Relaxed structures: Fm-3m NaCl(100) on P-3m1 Nd2O2S(01-11)

4 cells of NaCl(100) on 2 of Nd2O2S(01-11), with [011] along [2-1-10]; the film is strained by +0.8% and −2.9% in the plane and +0.6% along its normal. The learned potential PET-MAD placed the film on the substrate, for up to three pairs of terminations. DFT then relaxed up to 6 Å on each side of the interface, with the rest of the substrate held and the rest of the film rigid, and the same atoms of each slab alone.

The interface (28 Cl, 28 Na, 24 Nd, 24 O and 12 S atoms), relaxed in r2SCAN+rVV10:
116
Lattice="3.9576 0 0 0 15.2447 0 0 0 50.4" pbc="T T F"
O 3.956 3.441 7.071
O 1.978 11.063 7.071
S 3.957 0.046 7.685
Nd 1.976 2.344 7.654
S 1.978 7.668 7.685
Nd 3.954 9.966 7.654
Nd 3.957 5.489 8.084
Nd 1.978 13.111 8.084
O 1.98 4.447 8.865
O 0.001 12.069 8.865
O 1.979 1.833 10.013
O 0 9.455 10.013
Nd 3.956 0.745 10.785
Nd 1.977 8.367 10.785
S 0 6.164 10.987
S 1.978 13.786 10.987
Nd 1.979 3.946 11.171
Nd 0 11.568 11.171
O 0.002 2.847 11.907
O 1.981 10.47 11.907
O 0 0.284 13.218
O 1.979 7.907 13.218
Nd 0 6.843 13.961
Nd 1.979 14.465 13.961
S 1.979 4.623 14.123
S 0 12.246 14.123
Nd 0 2.404 14.285
Nd 1.979 10.026 14.285
O 1.979 1.34 15.028
O 0 8.962 15.028
O 0 6.366 16.279
O 1.979 13.988 16.279
Nd 1.979 5.301 17.023
Nd 0 12.924 17.023
S 0 3.082 17.184
S 1.979 10.705 17.184
Nd 1.979 0.863 17.346
Nd 0 8.485 17.346
O 1.979 7.421 18.09
O 0 15.044 18.09
O 1.947 4.831 19.343
O 0.029 12.453 19.343
Nd 3.928 3.762 20.066
Nd 2.006 11.384 20.066
S 1.975 1.543 20.262
S 0.001 9.166 20.262
Nd 1.938 6.945 20.433
Nd 0.038 14.568 20.434
O 3.908 5.876 21.165
O 2.026 13.499 21.165
O 3.885 3.242 22.348
O 2.046 10.864 22.348
Nd 1.949 2.231 23.124
Nd 0.025 9.853 23.123
S 0.102 0.009 23.402
S 1.872 7.632 23.402
Nd 3.808 5.353 23.453
Nd 2.123 12.975 23.453
O 1.808 4.303 24.101
O 0.165 11.925 24.101
Cl 2.873 2.042 26.214
Cl 3.049 9.666 26.214
Na 0.715 0.143 26.253
Na 1.25 7.766 26.255
Na 1.283 4.073 26.371
Na 0.684 11.696 26.371
Cl 3.324 5.915 26.456
Cl 2.6 13.538 26.456
Cl 0.918 0.198 29.143
Na 2.946 2.083 29.11
Cl 1.042 7.821 29.144
Na 2.972 9.706 29.11
Cl 1.023 3.987 29.16
Na 3.023 5.914 29.188
Cl 0.937 11.61 29.16
Na 2.894 13.537 29.188
Na 0.979 0.19 31.948
Cl 2.958 2.095 31.948
Na 0.979 4.001 31.948
Cl 2.958 5.906 31.948
Na 0.979 7.812 31.948
Cl 2.958 9.717 31.948
Na 0.979 11.623 31.948
Cl 2.958 13.529 31.948
Cl 0.979 0.19 34.741
Na 2.958 2.095 34.741
Cl 0.979 4.001 34.741
Na 2.958 5.906 34.741
Cl 0.979 7.812 34.741
Na 2.958 9.717 34.741
Cl 0.979 11.623 34.741
Na 2.958 13.529 34.741
Na 0.979 0.19 37.534
Cl 2.958 2.095 37.534
Na 0.979 4.001 37.534
Cl 2.958 5.906 37.534
Na 0.979 7.812 37.534
Cl 2.958 9.717 37.534
Na 0.979 11.623 37.534
Cl 2.958 13.529 37.534
Cl 0.983 0.19 40.313
Na 2.968 2.101 40.344
Cl 0.983 4.001 40.313
Na 2.968 5.912 40.344
Cl 0.983 7.813 40.313
Na 2.968 9.723 40.344
Cl 0.983 11.624 40.313
Na 2.968 13.534 40.344
Na 0.982 0.189 43.062
Na 0.982 4 43.062
Na 0.982 7.812 43.062
Na 0.982 11.623 43.062
Cl 2.961 2.094 43.172
Cl 2.961 5.905 43.172
Cl 2.961 9.716 43.172
Cl 2.961 13.527 43.172

The slab of P-3m1 Nd2O2S(01-11) alone (24 Nd, 24 O and 12 S atoms), relaxed in r2SCAN+rVV10:
60
Lattice="3.9576 0 0 0 15.2447 0 0 0 30.24" pbc="T T F"
O 3.956 3.441 6.534
O 1.978 11.063 6.534
S 3.957 0.046 7.148
Nd 1.976 2.344 7.117
S 1.978 7.668 7.148
Nd 3.954 9.966 7.117
Nd 3.957 5.489 7.547
Nd 1.978 13.111 7.547
O 1.98 4.447 8.328
O 0.001 12.069 8.328
O 1.979 1.833 9.476
O 0 9.455 9.476
Nd 3.956 0.745 10.248
Nd 1.977 8.367 10.248
S 0 6.164 10.45
S 1.978 13.786 10.45
Nd 1.979 3.946 10.634
Nd 0 11.568 10.634
O 0.002 2.847 11.37
O 1.981 10.47 11.37
O 0 0.284 12.681
O 1.979 7.907 12.681
Nd 0 6.843 13.424
Nd 1.979 14.465 13.424
S 1.979 4.623 13.586
S 0 12.246 13.586
Nd 0 2.404 13.748
Nd 1.979 10.026 13.748
O 1.979 1.34 14.491
O 0 8.962 14.491
O 0 6.366 15.742
O 1.979 13.988 15.742
Nd 1.979 5.301 16.486
Nd 0 12.924 16.486
S 0 3.082 16.647
S 1.979 10.705 16.647
Nd 1.979 0.863 16.809
Nd 0 8.485 16.809
O 1.979 7.421 17.553
O 0 15.044 17.553
O 1.979 4.839 18.806
O 0 12.461 18.806
Nd 0 3.768 19.519
Nd 1.979 11.391 19.519
S 1.979 1.54 19.703
S 0 9.163 19.703
Nd 1.979 6.943 19.914
Nd 0 14.566 19.914
O 0 5.871 20.645
O 1.979 13.494 20.645
O 0 3.233 21.776
O 1.979 10.856 21.776
Nd 1.979 2.206 22.521
Nd 0 9.828 22.521
S 0 0.024 22.896
Nd 0 5.315 22.929
S 1.979 7.647 22.896
Nd 1.979 12.938 22.929
O 1.979 4.26 23.524
O 0 11.883 23.524

The strained slab of Fm-3m NaCl(100) alone (28 Cl and 28 Na atoms), relaxed in r2SCAN+rVV10:
56
Lattice="3.9576 0 0 0 15.2447 0 0 0 30.24" pbc="T T F"
Cl 2.949 2.102 6.692
Cl 2.943 5.913 6.696
Cl 2.957 9.725 6.692
Cl 2.953 13.534 6.692
Na 0.971 0.194 6.802
Na 0.967 4.008 6.802
Na 0.98 7.82 6.804
Na 0.975 11.629 6.801
Cl 0.97 0.195 9.544
Na 2.953 2.101 9.507
Cl 0.972 4.006 9.547
Na 2.951 5.913 9.509
Cl 0.974 7.817 9.545
Na 2.952 9.722 9.507
Cl 0.974 11.627 9.545
Na 2.949 13.533 9.507
Na 0.972 0.197 12.324
Cl 2.951 2.103 12.324
Na 0.972 4.009 12.324
Cl 2.951 5.914 12.324
Na 0.972 7.82 12.324
Cl 2.951 9.725 12.324
Na 0.972 11.631 12.324
Cl 2.951 13.537 12.324
Cl 0.972 0.197 15.117
Na 2.951 2.103 15.117
Cl 0.972 4.009 15.117
Na 2.951 5.914 15.117
Cl 0.972 7.82 15.117
Na 2.951 9.725 15.117
Cl 0.972 11.631 15.117
Na 2.951 13.537 15.117
Na 0.972 0.197 17.91
Cl 2.951 2.103 17.91
Na 0.972 4.009 17.91
Cl 2.951 5.914 17.91
Na 0.972 7.82 17.91
Cl 2.951 9.725 17.91
Na 0.972 11.631 17.91
Cl 2.951 13.537 17.91
Cl 0.975 0.198 20.689
Na 2.961 2.109 20.72
Cl 0.975 4.009 20.689
Na 2.961 5.92 20.72
Cl 0.975 7.82 20.689
Na 2.961 9.731 20.72
Cl 0.975 11.632 20.689
Na 2.961 13.542 20.72
Na 0.975 0.197 23.439
Na 0.975 4.008 23.439
Na 0.975 7.82 23.439
Na 0.975 11.631 23.439
Cl 2.954 2.102 23.548
Cl 2.954 5.913 23.548
Cl 2.954 9.724 23.548
Cl 2.954 13.535 23.548
